Relaxed structures from a DFT study of H2 adsorbed on Rh(111) precovered with 9.9 O per nm²

They can include metastable forms and reference structures, such as a clean host or a free molecule. Learned potentials proposed many of the starting structures, and made any amorphous part.

A slab (H2O10Rh64), relaxed in rev-vdW-DF2 with the first 32 atoms held:
76
Lattice="10.7803 0 0 -5.3901 9.336 0 0 0 22.5" pbc="T T F"
Rh 0 1.556 6
Rh 2.695 1.556 6
Rh 5.39 1.556 6
Rh 8.085 1.556 6
Rh -1.347 3.89 6
Rh 1.347 3.89 6
Rh 4.043 3.89 6
Rh 6.738 3.89 6
Rh -2.695 6.224 6
Rh 0 6.224 6
Rh 2.695 6.224 6
Rh 5.39 6.224 6
Rh -4.043 8.558 6
Rh -1.348 8.558 6
Rh 1.348 8.558 6
Rh 4.043 8.558 6
Rh 1.347 0.778 8.2
Rh 4.043 0.778 8.2
Rh 6.738 0.778 8.2
Rh 9.433 0.778 8.2
Rh 0 3.112 8.2
Rh 2.695 3.112 8.2
Rh 5.39 3.112 8.2
Rh 8.085 3.112 8.2
Rh -1.347 5.446 8.2
Rh 1.347 5.446 8.2
Rh 4.043 5.446 8.2
Rh 6.738 5.446 8.2
Rh -2.695 7.78 8.2
Rh 0 7.78 8.2
Rh 2.695 7.78 8.2
Rh 5.39 7.78 8.2
Rh 2.71 0.007 10.386
Rh 5.379 0.009 10.376
Rh 8.08 0.001 10.38
Rh 1.346 2.336 10.366
Rh 4.043 2.33 10.425
Rh 6.737 2.347 10.369
Rh 9.436 2.327 10.364
Rh -2.683 4.66 10.407
Rh 0.002 4.665 10.365
Rh 2.692 4.66 10.365
Rh 5.386 4.661 10.354
Rh -1.352 6.994 10.366
Rh 1.347 7.003 10.375
Rh 4.049 7.003 10.355
Rh 6.731 7.005 10.375
Rh -5.382 9.331 10.373
Rh 2.698 6.272 12.515
Rh -0.077 1.528 12.613
Rh 8.086 1.56 12.602
Rh 1.306 3.941 12.623
Rh 6.737 3.912 12.642
Rh -2.701 6.224 12.605
Rh 0.017 6.215 12.613
Rh 1.363 8.54 12.592
Rh 4.025 8.539 12.619
Rh -4.081 8.572 12.612
Rh 2.666 1.548 12.704
Rh 5.361 1.527 12.664
Rh -1.352 3.889 12.652
Rh 5.367 6.277 12.668
Rh -1.334 8.586 12.663
Rh 3.994 3.927 12.841
O -2.707 7.786 13.835
O 6.791 0.742 13.856
O 1.25 0.764 13.879
O 9.368 2.334 13.895
O 2.565 3.111 13.908
O 5.448 3.068 13.883
O -0.043 4.724 13.898
O 6.767 5.463 13.858
O 3.928 5.625 13.897
O 0.053 7.745 13.867
H 3.576 8.354 14.319
H 4.355 8.697 14.349

A slab (H2O10Rh64), relaxed in rev-vdW-DF2 with the first 32 atoms held:
76
Lattice="10.7803 0 0 -5.3901 9.336 0 0 0 22.5" pbc="T T F"
Rh 0 1.556 6
Rh 2.695 1.556 6
Rh 5.39 1.556 6
Rh 8.085 1.556 6
Rh -1.347 3.89 6
Rh 1.347 3.89 6
Rh 4.043 3.89 6
Rh 6.738 3.89 6
Rh -2.695 6.224 6
Rh 0 6.224 6
Rh 2.695 6.224 6
Rh 5.39 6.224 6
Rh -4.043 8.558 6
Rh -1.348 8.558 6
Rh 1.348 8.558 6
Rh 4.043 8.558 6
Rh 1.347 0.778 8.2
Rh 4.043 0.778 8.2
Rh 6.738 0.778 8.2
Rh 9.433 0.778 8.2
Rh 0 3.112 8.2
Rh 2.695 3.112 8.2
Rh 5.39 3.112 8.2
Rh 8.085 3.112 8.2
Rh -1.347 5.446 8.2
Rh 1.347 5.446 8.2
Rh 4.043 5.446 8.2
Rh 6.738 5.446 8.2
Rh -2.695 7.78 8.2
Rh 0 7.78 8.2
Rh 2.695 7.78 8.2
Rh 5.39 7.78 8.2
Rh 0.006 0.001 10.395
Rh 2.704 0.002 10.37
Rh 5.385 0.002 10.369
Rh 1.355 2.341 10.37
Rh 4.044 2.333 10.379
Rh 6.734 2.338 10.369
Rh 9.436 2.313 10.378
Rh -2.682 4.675 10.368
Rh -0.01 4.674 10.369
Rh 2.693 4.659 10.37
Rh 5.393 4.659 10.37
Rh -1.347 6.987 10.367
Rh 1.367 7.01 10.378
Rh 4.045 6.997 10.395
Rh 6.723 7.011 10.378
Rh 2.697 9.335 10.399
Rh -0.016 1.541 12.627
Rh 8.081 1.547 12.624
Rh -1.355 3.929 12.634
Rh 1.35 3.889 12.613
Rh 6.724 3.891 12.605
Rh -2.675 6.212 12.639
Rh -0.038 6.211 12.634
Rh 2.7 6.246 12.626
Rh 5.366 6.247 12.62
Rh -4.075 8.568 12.62
Rh -1.356 8.569 12.605
Rh 1.354 8.566 12.624
Rh 4.029 8.566 12.645
Rh 2.718 1.571 12.684
Rh 5.351 1.579 12.671
Rh 4.041 3.862 12.683
O -0.003 3.111 13.838
O 8.074 3.113 13.838
O 1.346 5.449 13.838
O 6.721 5.452 13.835
O -2.709 7.792 13.835
O -0.007 7.789 13.838
O 1.331 0.774 13.875
O 6.743 0.775 13.87
O 4.038 5.463 13.875
O 4.031 2.341 13.966
H 3.788 8.207 14.336
H 4.216 8.96 14.335

A slab (H2O10Rh64), relaxed in rev-vdW-DF2 with the first 32 atoms held:
76
Lattice="10.7803 0 0 -5.3901 9.336 0 0 0 22.5" pbc="T T F"
Rh 0 1.556 6
Rh 2.695 1.556 6
Rh 5.39 1.556 6
Rh 8.085 1.556 6
Rh -1.347 3.89 6
Rh 1.347 3.89 6
Rh 4.043 3.89 6
Rh 6.738 3.89 6
Rh -2.695 6.224 6
Rh 0 6.224 6
Rh 2.695 6.224 6
Rh 5.39 6.224 6
Rh -4.043 8.558 6
Rh -1.348 8.558 6
Rh 1.348 8.558 6
Rh 4.043 8.558 6
Rh 1.347 0.778 8.2
Rh 4.043 0.778 8.2
Rh 6.738 0.778 8.2
Rh 9.433 0.778 8.2
Rh 0 3.112 8.2
Rh 2.695 3.112 8.2
Rh 5.39 3.112 8.2
Rh 8.085 3.112 8.2
Rh -1.347 5.446 8.2
Rh 1.347 5.446 8.2
Rh 4.043 5.446 8.2
Rh 6.738 5.446 8.2
Rh -2.695 7.78 8.2
Rh 0 7.78 8.2
Rh 2.695 7.78 8.2
Rh 5.39 7.78 8.2
Rh 5.394 4.669 10.328
Rh 5.379 0.001 10.392
Rh 1.357 2.338 10.377
Rh 4.041 2.335 10.421
Rh 6.732 2.332 10.351
Rh 9.433 2.325 10.363
Rh -2.689 4.667 10.379
Rh 0.001 4.676 10.356
Rh 2.692 4.651 10.386
Rh -1.34 7.008 10.382
Rh 1.346 7 10.406
Rh 4.026 6.998 10.365
Rh 6.735 7.001 10.371
Rh -2.691 9.334 10.359
Rh 2.684 9.322 10.361
Rh 5.386 9.328 10.383
Rh 8.109 1.549 12.527
Rh 5.38 6.253 12.541
Rh -0.065 1.537 12.569
Rh -1.429 3.825 12.615
Rh 6.751 3.911 12.559
Rh -2.807 6.183 12.614
Rh 2.723 6.259 12.61
Rh -4.107 8.528 12.602
Rh 1.4 8.566 12.634
Rh 4.032 8.565 12.627
Rh 2.671 1.608 12.67
Rh 1.354 3.848 12.677
Rh 4.042 3.92 12.688
Rh 5.43 1.583 12.794
Rh -0.031 6.19 12.777
Rh -1.393 8.553 12.846
O 1.249 0.755 13.814
O -0.084 3.047 13.844
O 6.929 0.798 13.882
O 3.975 0.872 13.929
O 5.498 3.248 13.886
O -1.508 5.354 13.85
O 1.439 5.415 13.862
O 4.126 5.556 13.865
O -2.877 7.682 13.889
O 0.1 7.798 13.897
H 4.156 8.175 14.336
H 3.951 9.009 14.325

A slab (H2O10Rh64), relaxed in rev-vdW-DF2 with the first 32 atoms held:
76
Lattice="10.7803 0 0 -5.3901 9.336 0 0 0 22.5" pbc="T T F"
Rh 0 1.556 6
Rh 2.695 1.556 6
Rh 5.39 1.556 6
Rh 8.085 1.556 6
Rh -1.347 3.89 6
Rh 1.347 3.89 6
Rh 4.043 3.89 6
Rh 6.738 3.89 6
Rh -2.695 6.224 6
Rh 0 6.224 6
Rh 2.695 6.224 6
Rh 5.39 6.224 6
Rh -4.043 8.558 6
Rh -1.348 8.558 6
Rh 1.348 8.558 6
Rh 4.043 8.558 6
Rh 1.347 0.778 8.2
Rh 4.043 0.778 8.2
Rh 6.738 0.778 8.2
Rh 9.433 0.778 8.2
Rh 0 3.112 8.2
Rh 2.695 3.112 8.2
Rh 5.39 3.112 8.2
Rh 8.085 3.112 8.2
Rh -1.347 5.446 8.2
Rh 1.347 5.446 8.2
Rh 4.043 5.446 8.2
Rh 6.738 5.446 8.2
Rh -2.695 7.78 8.2
Rh 0 7.78 8.2
Rh 2.695 7.78 8.2
Rh 5.39 7.78 8.2
Rh -1.348 2.336 10.326
Rh 4.044 2.337 10.339
Rh -4.043 7.004 10.326
Rh 1.349 7.005 10.339
Rh 5.403 0.006 10.384
Rh 8.08 -0.001 10.414
Rh 1.349 2.329 10.377
Rh 6.736 2.328 10.411
Rh 0.001 4.664 10.379
Rh 2.708 4.675 10.384
Rh 5.385 4.668 10.414
Rh 8.079 4.664 10.351
Rh -1.347 6.997 10.377
Rh 4.041 6.996 10.41
Rh -2.694 9.332 10.378
Rh 5.384 9.332 10.351
Rh 2.606 1.508 12.626
Rh 0.003 1.572 12.56
Rh 1.255 3.842 12.604
Rh -1.338 3.896 12.558
Rh -2.692 6.24 12.56
Rh -0.089 6.176 12.63
Rh -1.44 8.509 12.604
Rh -4.033 8.565 12.558
Rh 5.372 1.525 12.692
Rh 8.073 1.555 12.668
Rh 4.006 3.905 12.688
Rh 6.74 3.901 12.744
Rh 2.677 6.193 12.692
Rh 5.378 6.223 12.668
Rh 1.311 8.573 12.689
Rh 4.045 8.569 12.742
O 3.945 0.705 13.845
O 2.586 3.071 13.838
O 1.251 5.372 13.846
O -0.109 7.74 13.839
O 9.516 0.87 13.864
O 5.347 3.092 13.895
O 8.203 3.149 13.861
O 6.821 5.539 13.865
O 2.653 7.761 13.894
O 5.508 7.817 13.86
H 0.999 0.654 15.955
H 1.652 1.028 15.955

A slab (H2O10Rh64), relaxed in rev-vdW-DF2 with the first 32 atoms held:
76
Lattice="10.7803 0 0 -5.3901 9.336 0 0 0 22.5" pbc="T T F"
Rh 0 1.556 6
Rh 2.695 1.556 6
Rh 5.39 1.556 6
Rh 8.085 1.556 6
Rh -1.347 3.89 6
Rh 1.347 3.89 6
Rh 4.043 3.89 6
Rh 6.738 3.89 6
Rh -2.695 6.224 6
Rh 0 6.224 6
Rh 2.695 6.224 6
Rh 5.39 6.224 6
Rh -4.043 8.558 6
Rh -1.348 8.558 6
Rh 1.348 8.558 6
Rh 4.043 8.558 6
Rh 1.347 0.778 8.2
Rh 4.043 0.778 8.2
Rh 6.738 0.778 8.2
Rh 9.433 0.778 8.2
Rh 0 3.112 8.2
Rh 2.695 3.112 8.2
Rh 5.39 3.112 8.2
Rh 8.085 3.112 8.2
Rh -1.347 5.446 8.2
Rh 1.347 5.446 8.2
Rh 4.043 5.446 8.2
Rh 6.738 5.446 8.2
Rh -2.695 7.78 8.2
Rh 0 7.78 8.2
Rh 2.695 7.78 8.2
Rh 5.39 7.78 8.2
Rh 4.048 7.002 10.344
Rh 2.711 0.009 10.388
Rh 5.376 0.01 10.378
Rh 8.076 0.004 10.37
Rh -1.345 2.331 10.365
Rh 1.347 2.336 10.367
Rh 4.043 2.332 10.428
Rh 6.735 2.348 10.37
Rh -2.683 4.659 10.408
Rh 0.002 4.666 10.366
Rh 2.693 4.659 10.367
Rh 5.386 4.66 10.358
Rh -1.352 6.996 10.366
Rh 1.344 7.002 10.374
Rh 6.733 7.004 10.376
Rh -5.382 9.334 10.367
Rh 2.701 6.292 12.525
Rh 4.03 8.542 12.519
Rh -0.087 1.518 12.631
Rh 8.093 1.556 12.606
Rh 1.311 3.946 12.623
Rh 6.733 3.914 12.646
Rh -2.704 6.223 12.604
Rh 0.019 6.219 12.612
Rh 1.381 8.536 12.601
Rh -4.09 8.569 12.616
Rh 5.366 1.527 12.665
Rh 2.658 1.551 12.708
Rh -1.35 3.89 12.652
Rh 5.366 6.293 12.685
Rh -1.334 8.595 12.661
Rh 3.992 3.932 12.845
O -2.707 7.788 13.832
O 6.802 0.737 13.859
O 1.243 0.754 13.886
O 9.367 2.338 13.901
O 2.563 3.114 13.913
O 5.446 3.069 13.886
O -0.043 4.728 13.897
O 6.765 5.467 13.862
O 3.927 5.64 13.902
O 0.056 7.75 13.864
H 4.372 8.82 15.445
H 3.649 8.6 15.451

A slab (H2O10Rh64), relaxed in rev-vdW-DF2 with the first 32 atoms held:
76
Lattice="10.7803 0 0 -5.3901 9.336 0 0 0 22.5" pbc="T T F"
Rh 0 1.556 6
Rh 2.695 1.556 6
Rh 5.39 1.556 6
Rh 8.085 1.556 6
Rh -1.347 3.89 6
Rh 1.347 3.89 6
Rh 4.043 3.89 6
Rh 6.738 3.89 6
Rh -2.695 6.224 6
Rh 0 6.224 6
Rh 2.695 6.224 6
Rh 5.39 6.224 6
Rh -4.043 8.558 6
Rh -1.348 8.558 6
Rh 1.348 8.558 6
Rh 4.043 8.558 6
Rh 1.347 0.778 8.2
Rh 4.043 0.778 8.2
Rh 6.738 0.778 8.2
Rh 9.433 0.778 8.2
Rh 0 3.112 8.2
Rh 2.695 3.112 8.2
Rh 5.39 3.112 8.2
Rh 8.085 3.112 8.2
Rh -1.347 5.446 8.2
Rh 1.347 5.446 8.2
Rh 4.043 5.446 8.2
Rh 6.738 5.446 8.2
Rh -2.695 7.78 8.2
Rh 0 7.78 8.2
Rh 2.695 7.78 8.2
Rh 5.39 7.78 8.2
Rh 1.352 2.335 10.342
Rh 0.008 -0.001 10.379
Rh 2.714 0.005 10.383
Rh 5.383 0.008 10.379
Rh -1.347 2.332 10.372
Rh 4.046 2.329 10.417
Rh 6.738 2.35 10.354
Rh 0.01 4.674 10.378
Rh 2.685 4.654 10.39
Rh 5.382 4.661 10.36
Rh 8.085 4.663 10.387
Rh -1.351 7 10.352
Rh 1.347 6.999 10.374
Rh 4.048 6.999 10.355
Rh 6.736 6.998 10.385
Rh 2.694 9.331 10.353
Rh 8.099 1.549 12.544
Rh 2.674 6.265 12.54
Rh 4.042 8.557 12.535
Rh -0.084 1.516 12.635
Rh -1.407 3.831 12.599
Rh 0.074 6.226 12.638
Rh 5.339 6.294 12.643
Rh 1.424 8.541 12.613
Rh -4.091 8.551 12.597
Rh 2.69 1.535 12.699
Rh 5.395 1.527 12.658
Rh 1.302 3.897 12.686
Rh 6.748 3.882 12.655
Rh -2.69 6.25 12.709
Rh -1.306 8.613 12.671
Rh 4.016 3.929 12.806
O 6.876 0.773 13.847
O -1.293 5.39 13.81
O 6.684 5.463 13.84
O -2.716 7.858 13.844
O 1.249 0.723 13.852
O -0.109 3.06 13.86
O 2.631 3.097 13.908
O 5.443 3.059 13.885
O 3.926 5.627 13.888
O 0.099 7.784 13.864
H 4.402 8.784 15.393
H 3.775 8.371 15.477
